Relaxed point defects in SiTi2CoRu2 (P-3m1)

Each is one defect in a periodic cell, named by the atoms that it adds and removes. Nearby atoms may have rearranged, and its site needn't be the most stable one. Unless it was free, the lattice is the bulk crystal's, which may come from another functional.

One Ti vacancy (Co12Ru24Si12Ti23, net moment 8 μB), relaxed in r2SCAN:
71
Lattice="8.4486 0 -5.159 -4.2243 7.3167 -5.159 4.2243 7.3167 5.159" pbc="T T T"
Co 6.327 3.667 -7.738
Co 0 7.322 -7.716
Co 4.223 7.299 -7.734
Ti 2.17 8.573 -6.9
Ti 6.276 8.568 -6.9
Ti 4.221 4.89 -6.848
Ru 2.11 6.109 -6.049
Ru 6.331 6.099 -6.049
Ru 4.224 9.756 -6.036
Si 2.11 3.661 -5.16
Si 4.223 7.323 -5.165
Si 6.331 10.971 -5.165
Si 8.446 0.038 -5.132
Si 6.371 3.642 -5.132
Si -0.024 7.337 -5.14
Si 8.443 7.286 -5.14
Ru 6.346 1.225 -4.267
Ru -0.003 4.88 -4.265
Ru 4.227 4.88 -4.274
Ru 8.449 4.867 -4.267
Ru -2.122 8.542 -4.267
Ru 2.102 8.534 -4.285
Ru 6.343 8.528 -4.285
Ru 4.228 12.204 -4.285
Ru 8.446 12.196 -4.274
Ti 4.243 2.436 -3.47
Ti -2.119 6.115 -3.47
Ti 2.109 6.099 -3.468
Ti 6.35 6.084 -3.473
Ti -0.018 9.75 -3.473
Ti 4.224 9.756 -3.495
Ti 8.449 9.752 -3.468
Ti 6.341 13.433 -3.473
Co 2.125 3.662 -2.579
Co 6.322 3.668 -2.575
Co -0.004 7.314 -2.557
Co 4.227 7.318 -2.586
Co 8.453 7.314 -2.557
Co -2.096 10.983 -2.575
Co 2.112 10.973 -2.586
Co 6.334 10.977 -2.586
Ti 2.102 1.229 -1.67
Ti 8.451 4.809 -1.741
Ti -0.003 4.865 -1.67
Ti 4.236 4.874 -1.689
Ti 2.11 8.536 -1.691
Ti 6.338 8.534 -1.691
Ti 10.574 8.54 -1.67
Ti -0.009 12.186 -1.689
Ti 4.226 12.197 -1.691
Ru 0 2.439 -0.858
Ru 4.229 2.443 -0.89
Ru 2.118 6.09 -0.885
Ru 6.348 6.094 -0.89
Ru 10.562 6.091 -0.89
Ru -0.009 9.748 -0.89
Ru 4.224 9.756 -0.881
Ru 8.452 9.764 -0.885
Ru 2.103 13.413 -0.885
Si 2.081 3.637 0.027
Si 6.343 3.656 -0.006
Si 4.228 7.317 -0.001
Si 8.478 7.327 0.019
Si 2.111 10.971 -0.001
Ru 4.224 4.874 0.885
Ru 2.112 8.532 0.894
Ru 6.34 8.538 0.894
Ti 2.1 6.082 1.689
Ti 6.339 6.099 1.691
Ti 4.224 9.756 1.73
Co 4.221 7.304 2.58

One Co vacancy (Co11Ru24Si12Ti24, net moment 9 μB), relaxed in r2SCAN:
71
Lattice="8.4486 0 -5.159 -4.2243 7.3167 -5.159 4.2243 7.3167 5.159" pbc="T T T"
Ti 4.219 4.954 -6.864
Ti 2.181 8.503 -6.864
Ti 6.273 8.493 -6.864
Ru 2.087 6.091 -6.025
Ru 6.355 6.079 -6.025
Ru 4.231 9.781 -6.025
Si 2.097 3.67 -5.157
Si 6.336 3.658 -5.159
Si 0 7.317 -5.159
Si 4.224 7.317 -5.16
Si 8.445 7.298 -5.157
Si 2.13 10.982 -5.157
Si 6.336 10.975 -5.159
Ru 6.318 1.238 -4.293
Ru 4.221 4.885 -4.271
Ru -2.087 8.543 -4.293
Ru 2.119 8.535 -4.271
Ru 6.332 8.53 -4.271
Ru 8.442 12.17 -4.293
Ru 8.467 4.839 -4.247
Ru -0.043 4.881 -4.247
Ru 4.249 12.23 -4.247
Ti 4.23 2.449 -3.479
Ti 8.454 2.363 -3.453
Ti -2.181 6.131 -3.453
Ti 2.1 6.094 -3.458
Ti 6.345 6.088 -3.458
Ti 0.006 9.746 -3.479
Ti 4.228 9.767 -3.458
Ti 8.437 9.755 -3.479
Ti 6.4 13.457 -3.453
Co 4.239 0.012 -2.58
Co 2.112 3.658 -2.579
Co 6.354 3.652 -2.579
Co -0.015 7.305 -2.579
Co 4.224 7.317 -2.584
Co 8.449 7.317 -2.579
Co -2.109 10.956 -2.58
Co 2.112 10.975 -2.579
Co 6.333 10.994 -2.579
Co 10.543 10.982 -2.58
Ti 2.124 1.222 -1.701
Ti -0.005 4.867 -1.68
Ti 4.233 4.874 -1.695
Ti 8.46 4.878 -1.68
Ti 2.105 8.53 -1.695
Ti 6.335 8.545 -1.695
Ti 10.552 8.545 -1.701
Ti -0.004 12.183 -1.701
Ti 4.218 12.204 -1.68
Ru 0.003 2.432 -0.888
Ru 4.267 2.435 -0.912
Ru 2.115 6.089 -0.882
Ru 6.343 6.104 -0.882
Ru 10.565 6.103 -0.888
Ru -0.025 9.72 -0.912
Ru 4.215 9.758 -0.882
Ru 8.43 9.795 -0.912
Ru 2.105 13.415 -0.888
Si 0 0 0.001
Si 2.127 3.646 -0.002
Si 4.224 7.317 0
Si 8.452 7.336 -0.002
Si 2.094 10.968 -0.002
Ru 4.233 4.876 0.882
Ru 2.106 8.529 0.882
Ru 6.334 8.545 0.882
Ti 2.114 6.088 1.695
Ti 6.344 6.103 1.695
Ti 4.216 9.759 1.695
Co 4.224 7.317 2.584

One Ru vacancy (Co12Ru23Si12Ti24, net moment 10 μB), relaxed in r2SCAN:
71
Lattice="8.4486 0 -5.159 -4.2243 7.3167 -5.159 4.2243 7.3167 5.159" pbc="T T T"
Co 4.229 7.313 -7.771
Co 0.036 7.348 -7.696
Ti 4.221 4.873 -6.856
Ti 2.266 8.625 -6.785
Ti 6.183 8.624 -6.785
Ru 2.121 6.117 -6.047
Ru 6.328 6.113 -6.043
Si 6.325 3.666 -5.18
Si 0.001 7.321 -5.169
Si 4.223 7.302 -5.128
Si 2.099 10.984 -5.128
Si 6.35 10.982 -5.128
Ru 6.349 1.223 -4.254
Ru -0.001 4.886 -4.275
Ru 4.222 4.881 -4.279
Ru 8.446 4.866 -4.254
Ru -2.121 8.545 -4.254
Ru 2.082 8.525 -4.259
Ru 6.361 8.516 -4.259
Ru 4.229 12.226 -4.259
Ru 8.447 12.191 -4.279
Ti 4.224 9.756 -3.705
Ti 4.235 2.425 -3.455
Ti 8.449 2.439 -3.486
Ti -2.106 6.113 -3.455
Ti 2.097 6.093 -3.461
Ti 6.356 6.083 -3.452
Ti -0.023 9.746 -3.452
Ti 8.46 9.745 -3.461
Ti 6.339 13.438 -3.452
Co -2.109 3.658 -2.582
Co 2.11 3.655 -2.582
Co 6.331 3.656 -2.612
Co 4.221 7.323 -2.59
Co 2.119 10.975 -2.59
Co 6.333 10.969 -2.59
Co -0.045 7.332 -2.537
Co 8.458 7.27 -2.537
Ti 2.117 1.227 -1.683
Ti -0.009 4.878 -1.683
Ti 4.222 4.883 -1.698
Ti 6.32 8.536 -1.705
Ti 10.565 8.528 -1.683
Ti 2.12 8.551 -1.705
Ti 0.006 12.194 -1.698
Ti 4.233 12.18 -1.705
Ti 8.449 4.7 -1.626
Ru 0 2.439 -0.873
Ru 4.242 2.439 -0.884
Ru 2.104 6.1 -0.88
Ru 6.349 6.08 -0.888
Ru 10.552 6.082 -0.884
Ru 8.451 9.747 -0.88
Ru -0.021 9.753 -0.888
Ru 4.224 9.756 -0.921
Ru 2.119 13.42 -0.88
Si 2.125 3.665 -0.021
Si -0.004 7.316 -0.01
Si 4.226 7.315 -0.008
Si 8.451 7.314 -0.01
Si 2.11 10.975 -0.008
Si 6.337 10.977 -0.008
Ru 4.229 4.878 0.88
Ru 2.105 8.531 0.884
Ru 6.344 8.533 0.884
Ti 2.095 6.095 1.704
Ti 6.34 6.112 1.698
Ti 4.224 9.756 1.669
Co 2.113 3.664 2.547
Co 4.223 7.32 2.577
Si 4.224 7.303 5.138

One Si vacancy (Co12Ru24Si11Ti24, net moment 10 μB), relaxed in r2SCAN:
71
Lattice="8.4486 0 -5.159 -4.2243 7.3167 -5.159 4.2243 7.3167 5.159" pbc="T T T"
Co 4.224 7.317 -7.687
Ti 4.232 4.872 -6.864
Ti 2.103 8.532 -6.864
Ti 6.337 8.546 -6.864
Ru 2.115 6.09 -6.042
Ru 6.341 6.104 -6.042
Ru 4.215 9.756 -6.042
Si 6.348 3.671 -5.151
Si 0.005 7.301 -5.151
Si 4.224 7.317 -5.152
Si 6.32 10.979 -5.151
Ru 6.308 1.236 -4.264
Ru 4.23 4.877 -4.277
Ru 2.108 8.532 -4.277
Ru 6.334 8.542 -4.277
Ru -2.084 8.552 -4.264
Ru 8.448 12.162 -4.264
Ru 0.023 4.836 -4.246
Ru 8.473 4.919 -4.246
Ru 4.176 12.195 -4.246
Ti 4.217 2.43 -3.472
Ti 8.449 2.425 -3.487
Ti -2.125 6.104 -3.487
Ti 2.112 6.09 -3.464
Ti 6.342 6.101 -3.464
Ti -0.005 9.766 -3.472
Ti 4.217 9.759 -3.464
Ti 8.459 9.755 -3.472
Ti 6.348 13.421 -3.487
Co 2.121 3.645 -2.579
Co -2.099 3.654 -2.582
Co 6.332 3.66 -2.579
Co 10.557 3.672 -2.582
Co 0.003 7.32 -2.579
Co 4.224 7.317 -2.574
Co 8.455 7.331 -2.579
Co 2.096 10.974 -2.579
Co 6.337 10.971 -2.579
Ti 2.027 1.165 -1.673
Ti 0.003 4.896 -1.687
Ti 4.22 4.867 -1.695
Ti 8.431 4.872 -1.687
Ti 2.104 8.545 -1.695
Ti 6.348 8.539 -1.695
Ti 10.65 8.49 -1.673
Ti 4.237 12.183 -1.687
Ti -0.005 12.295 -1.673
Ru 4.201 2.406 -0.91
Ru 0.006 2.53 -0.88
Ru 2.118 6.105 -0.883
Ru 6.327 6.099 -0.883
Ru 10.479 6.058 -0.88
Ru 4.227 9.747 -0.883
Ru -0.017 9.792 -0.91
Ru 8.489 9.752 -0.91
Ru 2.187 13.363 -0.88
Si 2.114 3.668 0.005
Si 6.32 3.654 -0.001
Si 0.004 7.333 -0.001
Si 4.224 7.317 0.008
Si 8.439 7.314 0.005
Si 2.119 10.968 0.005
Si 6.349 10.963 -0.001
Ru 4.219 4.854 0.871
Ru 6.36 8.544 0.871
Ru 2.094 8.553 0.871
Ti 2.178 6.142 1.727
Ti 6.264 6.132 1.727
Ti 4.23 9.676 1.727
Co 8.438 7.307 2.577
Co 4.224 7.317 5.082
